Relaxed crystal structures

P4S7 (P21/c), relaxed in r2SCAN+rVV10:
{"group": "P2_1/c", "cell": {"a": 6.774, "b": 17.381, "c": 10.914, "beta": 125.59}, "sites": [["P", "4e", 0.0001, 0.0396, 0.2282], ["P", "4e", 0.1172, 0.2081, 0.1456], ["P", "4e", 0.4176, 0.1675, 0.5051], ["P", "4e", 0.432, 0.1196, 0.2193], ["S", "4e", 0.1752, 0.6342, 0.4147], ["S", "4e", 0.1755, 0.0758, 0.4552], ["S", "4e", 0.214, 0.044, 0.8081], ["S", "4e", 0.2248, 0.2424, 0.854], ["S", "4e", 0.2657, 0.012, 0.1943], ["S", "4e", 0.3371, 0.6361, 0.0438], ["S", "4e", 0.4201, 0.6948, 0.7855]]}

Sr2P2S6 (P21/c), relaxed in r2SCAN+rVV10:
{"group": "P2_1/n", "cell": {"a": 9.416, "b": 7.561, "c": 6.637, "beta": 91.55}, "sites": [["Sr", "4e", 0.251, 0.3886, 0.9579], ["P", "4e", 0.0656, 0.3916, 0.4376], ["S", "4e", 0.2604, 0.4953, 0.4013], ["S", "4e", 0.9642, 0.3095, 0.1808], ["S", "4e", 0.0562, 0.2006, 0.6518]]}

K2MgP2S6 (P21/c), relaxed in r2SCAN+rVV10:
{"group": "P2_1/n", "cell": {"a": 6.151, "b": 13.75, "c": 6.653, "beta": 101.17}, "sites": [["Mg", "2a", 0, 0, 0], ["K", "4e", 0.2213, 0.1736, 0.556], ["P", "4e", 0.563, 0.0746, 0.0432], ["S", "4e", 0.2933, 0.1518, 0.0746], ["S", "4e", 0.804, 0.0542, 0.2947], ["S", "4e", 0.7048, 0.1183, 0.8078]]}

Zn2P2S6 (C2/m), relaxed in r2SCAN+rVV10:
{"group": "C2/m", "cell": {"a": 5.945, "b": 10.298, "c": 6.758, "beta": 106.93}, "sites": [["Zn", "4g", 0, 0.3326, 0], ["P", "4i", 0.0566, 0, 0.1697], ["S", "4i", 0.7505, 0, 0.2462], ["S", "8j", 0.2474, 0.1655, 0.2474]]}

Ba3(P2S6)S (P63), relaxed in r2SCAN+rVV10:
{"group": "P6_3", "cell": {"a": 10.348, "c": 7.74}, "sites": [["Ba", "6c", 0.2764, 0.0507, 0.25], ["P", "2b", "2/3", "1/3", 0.2923], ["P", "2b", "2/3", "1/3", 0.9951], ["S", "2a", 0, 0, 0.0005], ["S", "6c", 0.6126, 0.1227, 0.3559], ["S", "6c", 0.4522, 0.2085, 0.9168]]}

Cs2MgP2S6 (P21/c), relaxed in r2SCAN+rVV10:
{"group": "P2_1/c", "cell": {"a": 6.113, "b": 12.634, "c": 9.538, "beta": 126.41}, "sites": [["Cs", "4e", 0.2893, 0.1709, 0.5274], ["Mg", "2a", 0, 0, 0], ["P", "4e", 0.333, 0.5396, 0.3777], ["S", "4e", 0.0307, 0.0694, 0.7567], ["S", "4e", 0.2199, 0.6622, 0.4593], ["S", "4e", 0.5003, 0.0788, 0.2444]]}

Cs2CaP2S6 (P21/c), relaxed in r2SCAN+rVV10:
{"group": "P2_1/c", "cell": {"a": 6.495, "b": 12.568, "c": 9.728, "beta": 127.08}, "sites": [["Cs", "4e", 0.2831, 0.1695, 0.5201], ["Ca", "2a", 0, 0, 0], ["P", "4e", 0.3415, 0.5403, 0.3767], ["S", "4e", 0.0547, 0.0695, 0.7494], ["S", "4e", 0.2385, 0.6676, 0.4518], ["S", "4e", 0.5088, 0.0812, 0.2477]]}

MgPS3F (R-3), relaxed in r2SCAN+rVV10:
{"group": "R-3", "cell": {"a": 6.046, "c": 23.383}, "sites": [["Mg", "6c", 0, 0, 0.3315], ["P", "6c", 0, 0, 0.0837], ["F", "6c", 0, 0, 0.1507], ["S", "18f", 0.3273, -0.0055, 0.0683]]}

Rb2MgP2S6 (Pnnm), relaxed in r2SCAN+rVV10:
{"group": "Pnnm", "cell": {"a": 6.083, "b": 13.288, "c": 6.962}, "sites": [["Rb", "4g", 0.2242, 0.3444, 0], ["Mg", "2a", 0, 0, 0], ["P", "4g", 0.4471, 0.0799, 0], ["S", "4g", 0.2718, 0.8409, 0], ["S", "8h", 0.2429, 0.5941, 0.2623]]}

K2MgP2S6 (P21/c), relaxed in r2SCAN+rVV10:
{"group": "P2_1/c", "cell": {"a": 6.17, "b": 12.116, "c": 8.479, "beta": 122.62}, "sites": [["K", "4e", 0.3164, 0.1876, 0.5335], ["Mg", "2a", 0, 0, 0], ["P", "4e", 0.3476, 0.5349, 0.3625], ["S", "4e", 0.0697, 0.082, 0.7454], ["S", "4e", 0.2102, 0.6681, 0.4263], ["S", "4e", 0.4612, 0.0643, 0.2653]]}
